Relaxed point defects in ScSbTe3 (Pnma)

Each is one defect in a periodic cell, named by the atoms that it adds and removes. Nearby atoms may have rearranged, and its site needn't be the most stable one. Unless it was free, the lattice is the bulk crystal's, which may come from another functional.

Sc in place of one Te atom (Sb12Sc13Te35, charge +3), relaxed in r2SCAN:
60
Lattice="10.6314 0 0 0 12.6316 0 0 0 15.0956" pbc="T T T"
Te 7.037 1.049 0.53
Te 7.046 5.226 0.579
Te 7.042 9.506 0.577
Sc 1.483 1.052 0.689
Sc 1.551 5.262 0.658
Sc 1.544 9.458 0.653
Te 10.575 3.172 1.904
Te 10.624 7.355 1.939
Te 10.576 11.553 1.899
Sb 4.771 7.381 2.136
Sb 4.793 11.519 2.149
Sb 4.8 3.239 2.164
Te 3.082 5.29 3.207
Te 3.076 9.46 3.197
Te 3.08 1.059 3.292
Te 8.141 1.043 4.286
Te 8.223 5.256 4.399
Te 8.221 9.464 4.397
Sb 9.985 11.609 5.048
Sb 9.977 3.113 5.08
Sb 10.046 7.365 5.177
Te 5.287 3.216 5.837
Te 5.398 7.359 5.795
Te 5.266 11.509 5.835
Sc 3.602 1.047 6.231
Sc 7.09 1.046 7.04
Te 1.853 5.206 7.009
Te 1.855 9.538 7.01
Sc 6.978 5.332 7.112
Sc 6.978 9.403 7.104
Te 8.869 11.55 7.842
Te 8.866 3.179 7.86
Te 8.936 7.367 7.922
Sc 3.69 7.369 8.133
Sc 3.793 3.507 8.424
Sc 3.805 11.225 8.448
Sb 1.166 1.055 8.533
Te 5.144 1.053 9.124
Sb 0.426 5.237 9.476
Te 5.39 5.433 9.513
Te 5.408 9.293 9.511
Sb 0.419 9.498 9.466
Te 1.946 2.987 10.539
Te 1.93 11.749 10.536
Te 2.074 7.372 10.597
Te 7.465 3.141 12.041
Te 7.463 11.583 12.034
Te 7.516 7.36 12.159
Sb 5.773 1.038 13.099
Sb 5.792 5.24 13.12
Sb 5.794 9.471 13.115
Te 10.592 1.055 13.434
Te 10.562 5.256 13.404
Te 10.555 9.486 13.398
Sc 8.976 3.135 14.583
Sc 8.974 11.6 14.579
Te 3.446 7.364 14.713
Sc 9.03 7.367 14.652
Te 3.442 3.124 14.778
Te 3.434 11.599 14.769

Sc in place of one Te atom (Sb12Sc13Te35, charge +5), relaxed in r2SCAN:
60
Lattice="10.6314 0 0 0 12.6316 0 0 0 15.0956" pbc="T T T"
Te 7.145 1.048 0.546
Te 7.163 5.272 0.515
Te 7.169 9.463 0.524
Sc 1.844 1.036 0.645
Sc 1.713 5.34 0.626
Sc 1.724 9.351 0.632
Te 0.072 3.122 1.746
Te 0.077 11.576 1.724
Te 0.089 7.35 1.905
Sb 4.837 3.192 2.13
Sb 4.84 7.382 2.107
Sb 4.849 11.579 2.121
Te 3.208 1.057 3.248
Te 3.171 5.276 3.205
Te 3.184 9.479 3.203
Te 8.198 1.056 4.45
Te 8.258 5.33 4.419
Te 8.245 9.427 4.421
Sb 10.186 3.25 4.511
Sb 10.174 11.509 4.478
Sb 10.113 7.388 5.279
Te 5.523 7.368 5.763
Te 5.317 3.164 5.93
Te 5.308 11.578 5.927
Sc 10.085 1.039 6.744
Te 1.889 5.146 6.998
Te 1.893 9.588 7.005
Sc 6.953 5.234 7.096
Sc 6.947 9.502 7.101
Sc 6.743 1.053 7.218
Te 8.932 7.375 7.944
Te 8.83 3.129 7.996
Te 8.813 11.62 8.014
Sc 3.691 7.371 8.082
Sc 3.818 3.361 8.372
Sc 3.837 11.384 8.378
Sb 1.392 1.057 9.032
Sb 0.403 5.28 9.404
Sb 0.396 9.451 9.403
Te 5.15 1.062 9.509
Te 5.33 5.402 9.46
Te 5.331 9.332 9.467
Te 2.047 7.372 10.562
Te 1.947 3.146 10.743
Te 1.951 11.594 10.732
Te 7.534 3.096 11.932
Te 7.525 11.587 11.927
Te 7.681 7.345 12.021
Sb 5.958 5.249 13.028
Sb 5.956 9.424 13.042
Sb 5.882 1.022 13.106
Te 0.034 5.211 13.42
Te 0.04 9.526 13.431
Te 0.042 1.059 13.532
Sc 8.928 3.158 14.486
Sc 8.931 11.59 14.471
Te 3.579 7.346 14.643
Sc 9.11 7.373 14.607
Te 3.555 3.183 14.693
Te 3.558 11.516 14.689

Sc in place of one Te atom (Sb12Sc13Te35, charge -1), relaxed in r2SCAN:
60
Lattice="10.6314 0 0 0 12.6316 0 0 0 15.0956" pbc="T T T"
Te 6.873 1.051 0.321
Te 6.856 5.247 0.294
Te 6.848 9.492 0.284
Sc 1.348 1.055 0.387
Sc 1.468 5.273 0.581
Sc 1.466 9.469 0.587
Te 10.548 3.139 1.774
Sb 4.81 3.279 1.791
Te 10.529 7.365 1.825
Sb 4.812 11.465 1.772
Te 10.548 11.599 1.777
Sb 4.717 7.378 2
Te 3.064 1.059 2.758
Te 3.084 5.252 3.069
Te 3.083 9.497 3.071
Te 8.457 5.197 4.595
Te 8.493 9.528 4.582
Te 8.6 1.052 4.698
Sc 3.76 1.039 5.44
Sb 10.01 7.374 5.609
Sb 10.286 3.068 5.922
Te 5.297 7.364 5.896
Sb 10.327 11.697 5.91
Te 5.347 3.187 5.955
Te 5.336 11.516 5.965
Sc 7.003 5.343 7.09
Sc 7.025 9.363 7.077
Sb 1.651 1.049 7.227
Sc 7.066 1.035 7.202
Te 1.753 5.274 7.352
Te 1.732 9.442 7.368
Te 8.812 7.345 8.189
Te 8.74 3.185 8.282
Sc 3.7 7.366 8.256
Te 8.757 11.521 8.256
Sc 3.504 3.186 8.439
Sc 3.499 11.536 8.442
Te 5.289 5.254 9.424
Te 5.317 9.479 9.416
Te 5.206 1.047 9.453
Sb 0.649 5.198 10.071
Sb 0.627 9.528 10.081
Te 2.18 3.082 10.928
Te 2.355 7.376 10.909
Te 2.183 11.636 10.932
Te 7.483 3.165 11.963
Te 7.495 7.369 11.99
Te 7.485 11.576 11.967
Sb 5.631 9.472 12.612
Sb 5.663 1.044 12.671
Sb 5.64 5.247 12.653
Te 10.349 1.053 13.218
Te 10.411 5.283 13.342
Te 10.417 9.466 13.346
Te 3.339 3.197 14.468
Te 3.329 11.549 14.458
Sc 8.878 3.131 14.585
Te 3.358 7.371 14.604
Sc 8.888 7.369 14.615
Sc 8.874 11.597 14.591

Sc in place of one Te atom (Sb12Sc13Te35, charge -3), relaxed in r2SCAN:
60
Lattice="10.6314 0 0 0 12.6316 0 0 0 15.0956" pbc="T T T"
Sc 1.866 1.153 0.329
Te 7.232 5.277 0.51
Sc 1.659 9.444 0.531
Te 7.298 9.493 0.519
Te 7.307 1.064 0.628
Sc 1.803 5.246 0.615
Te 0.152 11.676 1.596
Te 0.049 7.367 1.749
Te 0.112 3.108 1.761
Sb 4.639 7.303 2.433
Sb 4.709 11.653 2.419
Sb 3.481 1.455 2.943
Te 3.036 5.216 3.242
Te 2.946 9.501 3.207
Sc 0.823 0.919 3.597
Te 8.433 5.279 4.354
Te 8.575 9.604 4.415
Te 8.616 1.009 4.552
Sb 10.248 7.429 5.08
Sb 10.198 3.328 5.443
Sb 10.529 11.515 5.503
Te 5.528 3.118 5.744
Te 5.457 7.451 5.72
Te 5.518 11.589 5.726
Te 1.956 1.034 6.723
Sc 6.944 5.307 6.943
Te 1.842 5.283 7.015
Te 1.84 9.483 6.975
Sc 7.088 9.542 7.042
Sc 7.022 1.001 7.122
Te 8.996 7.378 7.78
Sc 3.806 3.203 8
Te 8.921 3.203 7.991
Sc 3.793 7.387 8.049
Sc 3.78 11.557 8.01
Te 8.667 11.583 8.516
Sb 0.457 1.004 9.31
Te 5.211 1.067 9.311
Te 5.34 5.291 9.279
Te 5.292 9.485 9.3
Sb 0.41 9.506 9.502
Sb 0.554 5.275 9.592
Te 2.181 3.113 10.474
Te 2.246 7.418 10.536
Te 2.157 11.606 10.469
Te 7.402 3.162 12.042
Te 7.496 7.372 11.974
Te 7.354 11.639 12.015
Te 10.621 1.109 13.204
Sb 5.785 5.255 13.187
Sb 5.893 9.475 13.178
Te 0.052 9.503 13.281
Sb 5.764 1.11 13.379
Te 0.067 5.262 13.357
Te 3.543 3.252 14.415
Sc 9.036 11.641 14.392
Sc 9.06 3.167 14.471
Sc 9.06 7.364 14.469
Te 3.667 11.541 14.745
Te 3.617 7.377 14.783

Sc in place of one Te atom (Sb12Sc13Te35, charge +2, atomic moments summing to 0.6 μB), loosely relaxed in r2SCAN:
60
Lattice="10.6314 0 0 0 12.6316 0 0 0 15.0956" pbc="T T T"
Te 3.711 2.959 0.21
Sc 1.652 0.976 0.312
Te 7.287 0.998 0.473
Te 7.285 5.221 0.466
Sc 1.737 9.428 0.487
Te 7.322 9.417 0.509
Sc 1.74 5.206 0.596
Te 0.046 3.082 1.765
Te 0.173 7.36 1.823
Te 0.161 11.625 1.804
Sb 4.846 11.752 1.964
Sb 4.674 7.395 2.323
Sb 3.605 1.646 2.733
Te 3.101 9.664 3.067
Te 2.72 5.612 3.3
Sc 0.788 1.131 3.681
Te 8.564 1.111 4.393
Te 8.479 5.364 4.406
Te 8.484 9.499 4.374
Sb 10.217 7.443 5.439
Sb 10.183 3.435 5.589
Sb 10.131 11.48 5.577
Te 5.412 11.67 5.615
Te 5.411 3.269 5.663
Te 5.349 7.433 5.698
Te 1.953 1.117 6.811
Sc 6.908 1.148 6.898
Sc 6.922 5.359 6.949
Sc 6.917 9.523 6.904
Te 1.749 5.312 7.102
Te 1.771 9.534 7.082
Sc 3.823 3.248 8.003
Te 8.836 3.224 8.035
Te 8.871 7.453 7.953
Sc 3.819 11.61 7.986
Te 8.8 11.65 8.025
Sc 3.77 7.44 8.082
Te 5.313 1.108 9.245
Te 5.303 5.341 9.3
Te 5.328 9.534 9.275
Sb 0.605 1.092 9.434
Sb 0.535 5.294 9.708
Sb 0.536 9.505 9.669
Te 2.279 3.16 10.536
Te 2.283 11.66 10.517
Te 2.275 7.42 10.63
Te 7.585 3.135 11.912
Te 7.619 7.299 11.954
Te 7.527 11.553 11.951
Te 0.008 1.033 13.147
Sb 5.922 1.033 13.093
Sb 5.982 5.237 13.051
Sb 5.957 9.401 13.123
Te 0.159 5.194 13.32
Te 0.057 9.446 13.283
Sc 9.072 3.135 14.42
Sc 9.08 11.557 14.442
Sc 9.148 7.28 14.493
Te 3.595 11.525 14.492
Te 3.622 7.304 14.714

Sc in place of one Te atom (Sb12Sc13Te35, charge +4, atomic moments summing to 0.6 μB), loosely relaxed in r2SCAN:
60
Lattice="10.6314 0 0 0 12.6316 0 0 0 15.0956" pbc="T T T"
Te 7.119 1.049 0.551
Sc 1.697 5.331 0.649
Te 7.147 5.262 0.556
Te 7.148 9.465 0.552
Sc 1.807 1.042 0.664
Sc 1.712 9.362 0.651
Te 0.056 3.125 1.782
Te 0.059 11.57 1.757
Te 0.079 7.354 1.929
Sb 4.834 3.176 2.198
Sb 4.836 7.375 2.163
Sb 4.845 11.583 2.187
Te 3.154 5.266 3.227
Te 3.167 9.473 3.224
Te 3.165 1.048 3.274
Te 8.194 1.046 4.445
Te 8.259 5.32 4.416
Te 8.223 9.421 4.425
Sb 10.157 11.503 4.526
Sb 10.179 3.241 4.576
Sb 10.116 7.39 5.232
Te 5.527 7.372 5.722
Te 5.349 3.161 5.862
Te 5.32 11.581 5.872
Sc 10.079 1.032 6.766
Te 1.914 5.138 6.935
Te 1.917 9.607 6.95
Sc 6.945 5.25 7.086
Sc 6.936 9.505 7.102
Sc 6.75 1.048 7.174
Te 8.928 7.379 7.918
Te 8.815 3.139 7.987
Sc 3.702 7.374 8.05
Te 8.793 11.611 8.039
Sc 3.866 3.316 8.318
Sc 3.877 11.43 8.347
Sb 1.517 1.04 8.848
Sb 0.427 5.259 9.341
Sb 0.422 9.473 9.347
Te 5.328 5.396 9.442
Te 5.24 1.064 9.511
Te 5.329 9.337 9.459
Te 2.054 7.367 10.507
Te 1.99 3.111 10.633
Te 1.983 11.623 10.65
Te 7.516 3.124 11.975
Te 7.509 11.585 11.968
Te 7.634 7.354 12.065
Sb 5.859 1.033 13.105
Sb 5.924 5.255 13.084
Sb 5.921 9.437 13.08
Te 0.036 5.221 13.437
Te 0.038 9.519 13.444
Te 0.035 1.06 13.529
Sc 8.942 3.159 14.506
Sc 8.938 11.589 14.492
Sc 9.099 7.371 14.622
Te 3.556 3.179 14.749
Te 3.576 7.347 14.688
Te 3.556 11.531 14.747

Sc in place of one Te atom (Sb12Sc13Te35, charge -2, atomic moments summing to 0.6 μB), relaxed in r2SCAN:
60
Lattice="10.6314 0 0 0 12.6316 0 0 0 15.0956" pbc="T T T"
Sc 1.862 1.145 0.374
Te 7.236 5.286 0.531
Te 7.275 9.491 0.488
Te 7.278 1.065 0.605
Sc 1.814 5.235 0.618
Sc 1.663 9.449 0.561
Te 0.145 11.675 1.679
Te 0.111 3.107 1.785
Te 0.047 7.355 1.753
Sb 4.632 7.305 2.428
Sb 4.705 11.649 2.389
Sb 3.464 1.433 2.993
Te 3.033 5.222 3.246
Te 2.953 9.509 3.228
Sc 0.796 0.959 3.677
Te 8.421 5.278 4.353
Te 8.502 9.536 4.36
Te 8.552 1.044 4.506
Sb 10.254 7.398 5.044
Sb 10.184 3.345 5.472
Sb 10.33 11.458 5.528
Te 5.509 3.17 5.718
Te 5.418 7.412 5.721
Te 5.493 11.588 5.707
Te 1.997 1.058 6.685
Te 1.834 5.284 7.014
Sc 6.957 5.321 6.966
Te 1.828 9.487 7.033
Sc 7.03 9.491 6.988
Sc 6.964 1.059 7.051
Te 8.999 7.388 7.772
Sc 3.808 3.206 7.994
Te 8.906 3.199 8.01
Sc 3.787 11.564 8.012
Sc 3.793 7.388 8.07
Te 8.769 11.6 8.222
Sb 0.558 1.049 9.312
Te 5.242 1.068 9.3
Te 5.326 5.292 9.29
Te 5.319 9.492 9.287
Sb 0.537 5.28 9.583
Sb 0.483 9.48 9.582
Te 2.209 3.134 10.489
Te 2.201 11.621 10.502
Te 2.252 7.392 10.58
Te 7.416 3.167 12.04
Te 7.515 7.353 11.966
Te 7.445 11.636 11.994
Sb 5.926 9.479 13.115
Te 0.003 1.104 13.242
Sb 5.798 5.253 13.206
Sb 5.774 1.109 13.327
Te 0.066 9.508 13.304
Te 0.07 5.256 13.365
Sc 9.047 11.64 14.433
Te 3.585 3.216 14.471
Sc 9.059 3.168 14.487
Sc 9.062 7.362 14.47
Te 3.646 11.542 14.735
Te 3.613 7.384 14.784

Sc in place of one Te atom (Sb12Sc13Te35, charge -4, atomic moments summing to 0.6 μB), relaxed in r2SCAN:
60
Lattice="10.6314 0 0 0 12.6316 0 0 0 15.0956" pbc="T T T"
Sc 1.888 1.151 0.271
Te 7.244 5.277 0.488
Sc 1.65 9.457 0.528
Te 7.299 9.489 0.482
Te 7.333 1.076 0.599
Sc 1.806 5.251 0.565
Te 0.122 3.11 1.64
Te 0.142 11.705 1.572
Te 0.051 7.36 1.725
Sb 4.653 7.309 2.418
Sb 4.706 11.663 2.415
Sb 3.49 1.469 2.858
Te 3.074 5.19 3.176
Te 2.945 9.5 3.201
Sc 0.829 1.016 3.548
Te 8.506 5.187 4.4
Te 8.578 9.614 4.414
Te 8.658 1.03 4.645
Sb 10.205 7.402 5.091
Sb 10.374 3.235 5.486
Sb 10.575 11.571 5.5
Te 5.489 7.41 5.734
Te 5.506 3.1 5.793
Te 5.507 11.63 5.764
Te 1.825 1.029 6.878
Sc 6.998 5.239 6.991
Te 1.867 5.286 6.991
Te 1.862 9.477 7.01
Sc 7.079 9.544 7.019
Sc 7.025 1.051 7.217
Te 8.987 7.383 7.788
Sc 3.773 3.201 8.043
Sc 3.766 11.558 8.041
Sc 3.803 7.388 8.05
Te 8.81 3.189 8.269
Te 8.688 11.597 8.492
Te 5.307 5.293 9.297
Te 5.311 9.487 9.299
Te 5.162 1.064 9.375
Sb 0.288 1.017 9.479
Sb 0.518 5.26 9.547
Sb 0.453 9.487 9.541
Te 2.133 3.133 10.49
Te 2.246 7.397 10.54
Te 2.148 11.609 10.497
Te 7.521 7.378 11.944
Te 7.372 3.158 11.994
Te 7.365 11.644 11.99
Te 10.61 1.09 13.135
Sb 5.899 9.476 13.132
Sb 5.795 5.26 13.161
Te 0.063 5.28 13.299
Te 0.061 9.498 13.264
Sb 5.765 1.122 13.363
Te 3.538 3.263 14.311
Sc 9.063 3.171 14.396
Sc 9.066 7.363 14.444
Sc 9.038 11.634 14.365
Te 3.676 11.521 14.718
Te 3.622 7.395 14.766

Sb in place of one Te atom (Sb13Sc12Te35, charge -1), relaxed in r2SCAN:
60
Lattice="10.6314 0 0 0 12.6316 0 0 0 15.0956" pbc="T T T"
Sc 1.578 5.255 0.527
Te 7.169 5.285 0.476
Sc 1.579 9.486 0.526
Te 7.185 9.466 0.505
Sc 1.616 1.053 0.55
Te 7.19 1.063 0.562
Te 0.029 3.182 1.789
Te 0.03 7.362 1.755
Te 0.028 11.544 1.788
Sb 4.748 7.374 2.245
Sb 4.601 3.07 2.41
Sb 4.615 11.675 2.425
Te 2.961 5.288 3.176
Te 2.969 9.443 3.174
Sb 2.746 1.047 3.273
Te 8.433 1.055 4.381
Te 8.425 5.276 4.385
Te 8.43 9.464 4.386
Sb 10.174 3.171 5.3
Sb 10.171 11.586 5.315
Sb 10.152 7.376 5.384
Te 5.398 3.154 5.701
Te 5.395 7.366 5.689
Te 5.391 11.578 5.703
Sc 6.942 5.266 6.949
Sc 6.94 9.474 6.947
Te 1.826 1.053 6.97
Sc 6.941 1.053 6.956
Te 1.801 5.264 7.077
Te 1.791 9.47 7.083
Te 8.894 3.154 7.894
Te 8.86 7.369 7.94
Te 8.891 11.58 7.905
Sc 3.753 3.158 8.047
Sc 3.763 7.372 8.045
Sc 3.747 11.582 8.051
Te 5.298 1.054 9.289
Te 5.308 5.267 9.283
Te 5.309 9.483 9.282
Sb 0.528 1.051 9.531
Sb 0.546 5.255 9.66
Sb 0.54 9.474 9.67
Te 2.248 3.136 10.596
Te 2.278 7.37 10.615
Te 2.242 11.604 10.601
Te 7.456 3.142 12.025
Te 7.458 7.369 11.98
Te 7.456 11.587 12.03
Sb 5.81 5.253 13.099
Sb 5.817 9.468 13.136
Sb 5.813 1.043 13.195
Te 10.599 1.068 13.29
Te 10.626 5.261 13.262
Te 10.622 9.494 13.26
Sc 9.045 3.153 14.529
Sc 9.04 7.373 14.49
Sc 9.047 11.61 14.524
Te 3.547 7.374 14.728
Te 3.551 3.15 14.764
Te 3.559 11.584 14.774

One Te vacancy (Sb12Sc12Te35, charge +2), relaxed in r2SCAN+rVV10:
59
Lattice="10.5397 0 0 0 12.5596 0 0 0 14.7085" pbc="T T T"
Te 7.004 1.047 0.372
Sc 1.54 1.061 0.418
Te 6.912 5.156 0.427
Te 6.914 9.51 0.45
Sc 1.643 5.245 0.571
Sc 1.633 9.409 0.575
Te 0.158 3.078 1.831
Sb 5.049 3.379 1.815
Sb 5.005 11.297 1.782
Te 0.17 11.58 1.837
Te 0.096 7.321 1.885
Sb 4.792 7.33 2.067
Te 3.192 5.203 3.06
Te 3.192 9.454 3.06
Te 8.283 1.055 4.282
Te 8.299 5.239 4.282
Te 8.295 9.433 4.288
Sb 10.013 3.149 5.286
Sb 10.025 7.346 5.278
Sb 10.019 11.542 5.277
Te 5.271 3.115 5.601
Te 5.273 11.526 5.606
Te 5.296 7.326 5.658
Sc 6.856 1.039 6.844
Sc 6.863 5.207 6.83
Sc 6.861 9.442 6.842
Te 1.765 1.05 6.906
Te 1.764 5.235 6.913
Te 1.766 9.424 6.911
Sc 3.638 3.133 7.933
Te 8.767 3.139 7.864
Te 8.752 7.328 7.864
Sc 3.64 11.528 7.936
Te 8.777 11.523 7.863
Sc 3.612 7.332 7.962
Te 5.204 1.054 9.196
Te 5.213 5.246 9.2
Te 5.206 9.42 9.212
Sb 0.447 5.224 9.449
Sb 0.447 9.404 9.443
Sb 0.467 1.034 9.469
Te 2.177 3.15 10.483
Te 2.149 7.326 10.506
Te 2.172 11.499 10.482
Te 7.604 3.152 11.608
Te 7.612 11.509 11.612
Te 7.529 7.331 11.758
Sb 5.69 5.177 12.284
Sb 5.699 9.476 12.318
Sb 5.799 1.041 12.352
Te 10.455 1.051 12.895
Te 10.421 5.25 13.004
Te 10.416 9.404 13.007
Te 3.459 11.531 14.148
Te 3.485 3.127 14.183
Te 3.504 7.333 14.205
Sc 8.937 3.11 14.271
Sc 9.01 7.318 14.307
Sc 8.95 11.539 14.284

One Te vacancy (Sb12Sc12Te35, charge -2), relaxed in r2SCAN+rVV10:
59
Lattice="10.5397 0 0 0 12.5596 0 0 0 14.7085" pbc="T T T"
Te 6.945 5.166 0.384
Te 6.945 9.348 0.436
Sc 1.527 0.965 0.495
Te 6.975 0.981 0.467
Sc 1.541 5.172 0.514
Sc 1.529 9.361 0.526
Te 0.012 3.069 1.779
Te 0.019 7.25 1.806
Te 0.007 11.453 1.827
Sb 4.742 3.108 2.095
Sb 4.729 7.279 2.104
Sb 4.725 11.446 2.235
Te 2.986 1.011 3.062
Te 2.982 5.177 3.069
Te 2.959 9.343 3.11
Te 8.25 1.033 4.23
Te 8.285 5.267 4.264
Te 8.265 9.354 4.283
Sb 9.947 3.123 5.318
Sb 9.964 11.482 5.297
Sb 9.976 7.314 5.426
Te 5.208 3.128 5.568
Te 5.136 7.293 5.647
Te 5.221 11.453 5.568
Te 1.727 1.028 6.737
Sc 6.777 1.046 6.772
Sc 6.801 5.241 6.81
Sc 6.759 9.339 6.815
Te 1.682 5.219 6.983
Te 1.594 9.513 7.159
Te 8.63 3.118 7.824
Te 8.606 11.514 7.796
Sc 3.566 3.094 7.924
Te 8.647 7.301 7.916
Sc 3.569 11.503 7.934
Sc 3.532 7.302 8.057
Te 5.133 0.978 9.14
Te 5.166 5.159 9.145
Te 5.183 9.411 9.174
Sb 0.433 0.683 9.254
Sb 0.571 5.153 9.676
Sb 1.429 10.552 9.808
Te 2.159 2.883 10.441
Te 2.236 7.189 10.601
Te 7.456 3.066 11.608
Te 7.466 7.27 11.613
Te 7.486 11.457 11.635
Sb 5.658 5.172 12.435
Sb 5.692 9.358 12.485
Sb 5.707 0.969 12.564
Te 10.438 0.935 12.885
Te 10.407 5.167 12.938
Te 10.439 9.371 12.942
Sc 8.9 3.046 14.179
Te 3.453 3.068 14.217
Te 3.465 7.262 14.229
Sc 8.906 7.293 14.207
Sc 8.907 11.42 14.225
Te 3.473 11.444 14.282

One Te vacancy (Sb12Sc12Te35, charge -1, atomic moments summing to 0.5 μB), relaxed in r2SCAN+rVV10:
59
Lattice="10.5397 0 0 0 12.5596 0 0 0 14.7085" pbc="T T T"
Te 7.02 5.195 0.447
Sc 1.556 0.998 0.53
Te 7.013 1.01 0.47
Sc 1.558 5.194 0.542
Sc 1.557 9.378 0.524
Te 7.014 9.383 0.477
Te 0.024 3.087 1.804
Te 0.021 7.287 1.806
Te 0.018 11.463 1.823
Sb 4.754 3.112 2.15
Sb 4.764 7.284 2.174
Sb 4.769 11.481 2.26
Te 3.001 1.018 3.109
Te 3.003 5.192 3.113
Te 3 9.366 3.104
Te 8.174 1.02 4.293
Te 8.234 5.199 4.263
Te 8.194 9.388 4.288
Sb 9.94 11.499 5.212
Sb 9.92 3.104 5.329
Sb 9.919 7.309 5.351
Te 5.233 3.083 5.601
Te 5.247 7.288 5.585
Te 5.154 11.477 5.686
Te 1.703 1.026 6.778
Sc 6.816 5.186 6.834
Te 1.701 9.375 6.761
Sc 6.772 1.01 6.887
Te 1.644 5.203 6.924
Sc 6.767 9.387 6.871
Te 8.703 11.474 7.812
Sc 3.574 3.112 7.916
Te 8.662 3.093 7.883
Sc 3.574 7.29 7.899
Te 8.636 7.29 7.89
Sc 3.403 11.463 7.987
Te 5.141 5.199 9.141
Te 5.037 0.952 9.191
Te 5.056 9.434 9.193
Sb 0.75 0.705 9.415
Sb 0.814 9.719 9.423
Sb 0.435 5.219 9.562
Te 2.143 3.066 10.438
Te 2.187 7.35 10.439
Te 7.458 3.091 11.615
Te 7.456 7.296 11.617
Te 7.473 11.466 11.624
Sb 5.718 0.988 12.575
Sb 5.72 5.188 12.576
Sb 5.72 9.379 12.601
Te 10.5 0.979 12.9
Te 10.466 5.203 12.925
Te 10.499 9.425 12.896
Sc 8.941 3.071 14.173
Sc 8.944 7.324 14.173
Sc 8.933 11.476 14.193
Te 3.484 3.097 14.265
Te 3.495 7.281 14.276
Te 3.516 11.468 14.329

One Sc vacancy (Sb12Sc11Te36, charge -3), relaxed in r2SCAN+rVV10:
59
Lattice="10.5397 0 0 0 12.5596 0 0 0 14.7085" pbc="T T T"
Te 7.107 5.273 0.449
Te 7.091 1.055 0.505
Te 7.14 9.392 0.486
Sc 1.62 5.206 0.598
Sc 1.626 9.433 0.576
Te 0.086 3.132 1.811
Te 0.055 7.318 1.776
Te 0.099 11.487 1.814
Sb 4.73 11.584 2.03
Sb 4.731 3.073 2.061
Sb 4.842 7.332 2.176
Te 2.825 1.03 2.671
Te 3.098 5.218 3.138
Te 3.1 9.43 3.119
Te 8.244 1.048 4.251
Te 8.235 5.262 4.291
Te 8.237 9.402 4.296
Sb 10.075 3.162 4.965
Sb 10.08 11.523 4.986
Sb 10.027 7.339 5.222
Te 5.325 3.098 5.572
Te 5.359 7.329 5.603
Te 5.319 11.552 5.565
Te 1.687 1.055 6.943
Sc 6.888 1.05 6.891
Te 1.72 5.244 6.884
Sc 6.847 5.176 6.888
Te 1.724 9.418 6.879
Sc 6.843 9.488 6.893
Te 8.809 3.149 7.74
Te 8.815 11.517 7.741
Sc 3.61 3.085 7.834
Te 8.764 7.336 7.837
Sc 3.608 11.583 7.831
Sc 3.65 7.331 7.875
Te 5.186 1.056 9.169
Te 5.136 5.214 9.158
Te 5.129 9.461 9.16
Sb 0.426 5.212 9.475
Sb 0.424 9.432 9.471
Sb 0.357 1.05 9.787
Te 2.221 3.154 10.427
Te 2.177 7.332 10.411
Te 2.21 11.517 10.422
Te 7.557 7.313 11.572
Te 7.451 3.172 11.675
Te 7.46 11.488 11.678
Sb 5.75 1.039 12.687
Sb 5.69 5.217 12.685
Sb 5.731 9.41 12.716
Te 0.007 1.073 12.936
Te 0.055 5.216 12.941
Te 0.031 9.461 12.932
Te 3.633 3.249 14.15
Sc 8.985 7.33 14.097
Te 3.622 11.397 14.118
Sc 9.022 3.146 14.188
Sc 9.031 11.552 14.186
Te 3.537 7.32 14.331

One Sc vacancy (Sb12Sc11Te36, charge -2, atomic moments summing to 0.6 μB), loosely relaxed in r2SCAN+rVV10:
59
Lattice="10.5397 0 0 0 12.5596 0 0 0 14.7085" pbc="T T T"
Te 7.1 1.055 0.519
Sc 1.659 5.233 0.548
Te 7.128 5.239 0.505
Te 7.134 9.422 0.534
Sc 1.644 9.422 0.55
Te 0.157 3.135 1.827
Te 0.077 7.312 1.798
Te 0.146 11.483 1.837
Sb 4.64 3.065 2.012
Sb 4.643 11.608 1.954
Sb 4.862 7.343 2.142
Te 2.664 1.056 2.646
Te 3.105 5.247 3.098
Te 3.109 9.432 3.087
Te 8.275 1.05 4.255
Te 8.27 5.237 4.281
Te 8.262 9.421 4.292
Sb 10.079 3.147 5.086
Sb 10.078 11.533 5.094
Sb 10.021 7.34 5.237
Te 5.293 3.095 5.548
Te 5.291 11.553 5.546
Te 5.341 7.328 5.581
Sc 6.862 1.047 6.86
Te 1.731 5.238 6.872
Sc 6.824 5.177 6.859
Te 1.733 9.422 6.874
Sc 6.822 9.48 6.867
Te 1.684 1.051 6.967
Te 8.783 3.146 7.766
Te 8.738 7.33 7.834
Te 8.786 11.515 7.772
Sc 3.628 3.093 7.854
Sc 3.657 7.331 7.881
Sc 3.63 11.568 7.853
Te 5.203 1.054 9.173
Te 5.153 5.217 9.165
Te 5.149 9.452 9.17
Sb 0.43 5.215 9.448
Sb 0.426 9.423 9.449
Sb 0.366 1.045 9.742
Te 2.208 3.156 10.43
Te 2.172 7.328 10.41
Te 2.197 11.507 10.426
Te 7.559 7.319 11.619
Te 7.492 3.169 11.682
Te 7.51 11.492 11.69
Sb 5.797 1.04 12.668
Sb 5.73 5.211 12.716
Sb 5.763 9.426 12.729
Te 0.024 1.061 12.943
Te 0.023 5.23 12.939
Te 0.005 9.444 12.938
Te 3.577 3.238 14.101
Sc 8.977 7.332 14.147
Te 3.569 11.403 14.061
Sc 9.04 3.114 14.196
Sc 9.057 11.564 14.212
Te 3.561 7.331 14.28
